Relaxed structures: In0.6875Ga0.3125As/In0.6875Al0.3125As on In0.75Al0.25P(001)

Each layer is strained to the substrate's lattice, and an alloy is one quasirandom cell.

Bulk In0.6875Ga0.3125As, strained in its (001) plane (16 As, 5 Ga and 11 In atoms), relaxed in r2SCAN+rVV10:
32
Lattice="8.1741 0 0 0 8.1741 0 0 0 12.26" pbc="T T T"
In 4.103 4.106 0.686
In 8.158 4.109 0.681
Ga 4.106 8.153 0.681
In 8.161 8.151 0.68
As 2.154 0 2.172
As 2.043 4.085 2.249
As 6.024 8.161 2.199
As 6.132 4.093 2.277
In 2.086 2.034 3.832
In 6.09 2.032 3.839
In 2.089 6.139 3.825
In 6.092 6.138 3.832
As 0.002 2.031 5.389
As 8.169 6.144 5.362
As 4.087 2.143 5.514
As 4.101 6.035 5.487
Ga 4.105 4.107 6.99
In 8.153 4.104 6.977
In 4.107 8.162 6.977
In 8.149 8.159 6.976
As 6.026 4.086 8.543
As 2.144 4.183 8.455
As 2.042 8.08 8.52
As 6.126 0.004 8.607
Ga 6.087 2.044 9.969
In 2.075 2.052 9.962
Ga 2.082 6.129 9.954
Ga 6.097 6.131 9.962
As 0.005 6.116 11.289
As 8.074 2.055 11.376
As 4.088 6.217 11.406
As 4.177 1.952 11.493

Bulk In0.6875Al0.3125As, strained in its (001) plane (5 Al, 16 As and 11 In atoms), relaxed in r2SCAN+rVV10:
32
Lattice="8.1741 0 0 0 8.1741 0 0 0 12.2609" pbc="T T T"
In 4.101 4.108 0.68
In 8.161 4.11 0.682
Al 4.102 8.153 0.687
In 8.161 8.15 0.685
As 2.153 8.173 2.175
As 6.02 8.163 2.199
As 2.045 4.086 2.251
As 6.131 4.094 2.275
In 2.082 2.032 3.832
In 6.093 2.031 3.836
In 2.084 6.14 3.828
In 6.094 6.141 3.832
As 0 2.032 5.391
As 8.168 6.143 5.367
As 4.088 2.142 5.508
As 4.099 6.031 5.485
Al 4.106 4.102 6.982
In 8.151 4.102 6.982
In 4.109 8.161 6.974
In 8.148 8.161 6.979
As 6.018 4.087 8.545
As 2.151 4.187 8.454
As 2.043 8.075 8.523
As 6.126 0.004 8.616
Al 6.094 2.049 9.966
In 2.079 2.053 9.962
Al 2.077 6.124 9.96
Al 6.099 6.128 9.963
As 0.003 6.118 11.286
As 8.075 2.055 11.377
As 4.087 6.228 11.401
As 4.187 1.946 11.493

A superlattice of the two layers (6 Al, 48 As, 6 Ga and 36 In atoms), relaxed in r2SCAN:
96
Lattice="8.1741 0 0 0 8.1741 0 0 0 36.7813" pbc="T T T"
In 0.012 4.076 0.689
In 4.078 4.076 0.742
In 0.012 0.01 0.818
Ga 4.079 0.008 0.775
As 2.165 0.01 2.29
As 6.013 0.018 2.26
As 2.03 4.08 2.309
As 6.147 4.067 2.278
In 6.093 6.125 3.83
In 2.086 2.05 3.906
In 6.091 2.048 3.893
In 2.089 6.127 3.885
As 8.171 2.034 5.435
As 8.153 6.142 5.382
As 4.119 6.029 5.507
As 4.093 2.152 5.558
Ga 4.11 4.114 7.012
In 8.147 4.111 6.995
In 4.111 8.158 6.992
In 8.143 8.153 6.997
As 6.026 4.089 8.545
As 2.144 4.186 8.451
As 2.042 8.08 8.528
As 6.125 0.004 8.621
Ga 2.08 6.12 9.945
In 2.072 2.061 9.955
Ga 6.088 2.055 9.962
Ga 6.099 6.123 9.953
As 0.004 6.086 11.267
As 8.07 2.087 11.362
As 4.089 6.203 11.379
As 4.178 1.965 11.473
In 4.107 4.111 12.937
Ga 4.111 8.147 12.879
In 8.155 8.147 12.854
In 8.148 4.116 12.967
As 2.139 8.167 14.316
As 6.038 8.14 14.368
As 2.057 4.089 14.507
As 6.111 4.105 14.56
In 2.087 1.979 16.003
In 6.088 1.975 16.024
In 2.088 6.19 16.015
In 6.088 6.188 16.078
As 0.008 1.992 17.544
As 0.019 6.177 17.574
As 4.078 1.924 17.671
As 4.067 6.245 17.7
In 0.013 4.075 19.082
In 4.077 4.076 19.133
In 0.011 0.007 19.211
Al 4.077 0.008 19.17
As 2.166 0.008 20.683
As 6.011 0.016 20.651
As 2.03 4.079 20.704
As 6.147 4.068 20.671
In 6.097 6.127 22.224
In 2.083 2.046 22.3
In 6.095 2.045 22.283
In 2.085 6.129 22.28
As 8.17 2.035 23.831
As 8.153 6.142 23.782
As 4.096 2.148 23.946
As 4.119 6.025 23.897
Al 4.111 4.108 25.395
In 8.146 4.109 25.395
In 4.115 8.155 25.384
In 8.144 8.155 25.395
As 2.152 4.192 26.841
As 6.017 4.089 26.941
As 2.045 8.074 26.926
As 6.127 0.003 27.025
In 2.082 2.064 28.346
Al 2.078 6.116 28.343
Al 6.1 6.119 28.346
Al 6.097 2.06 28.35
As 0.003 6.086 29.652
As 8.075 2.088 29.751
As 4.089 6.215 29.764
As 4.193 1.96 29.865
In 8.156 8.147 31.246
In 4.108 4.115 31.319
Al 4.108 8.149 31.276
In 8.153 4.117 31.358
As 2.139 8.167 32.708
As 6.036 8.143 32.756
As 2.062 4.091 32.898
As 6.111 4.108 32.948
In 2.085 1.978 34.393
In 6.092 1.976 34.413
In 2.086 6.193 34.409
In 6.093 6.191 34.467
As 0.009 1.994 35.934
As 0.019 6.178 35.965
As 4.079 1.929 36.057
As 4.071 6.242 36.088
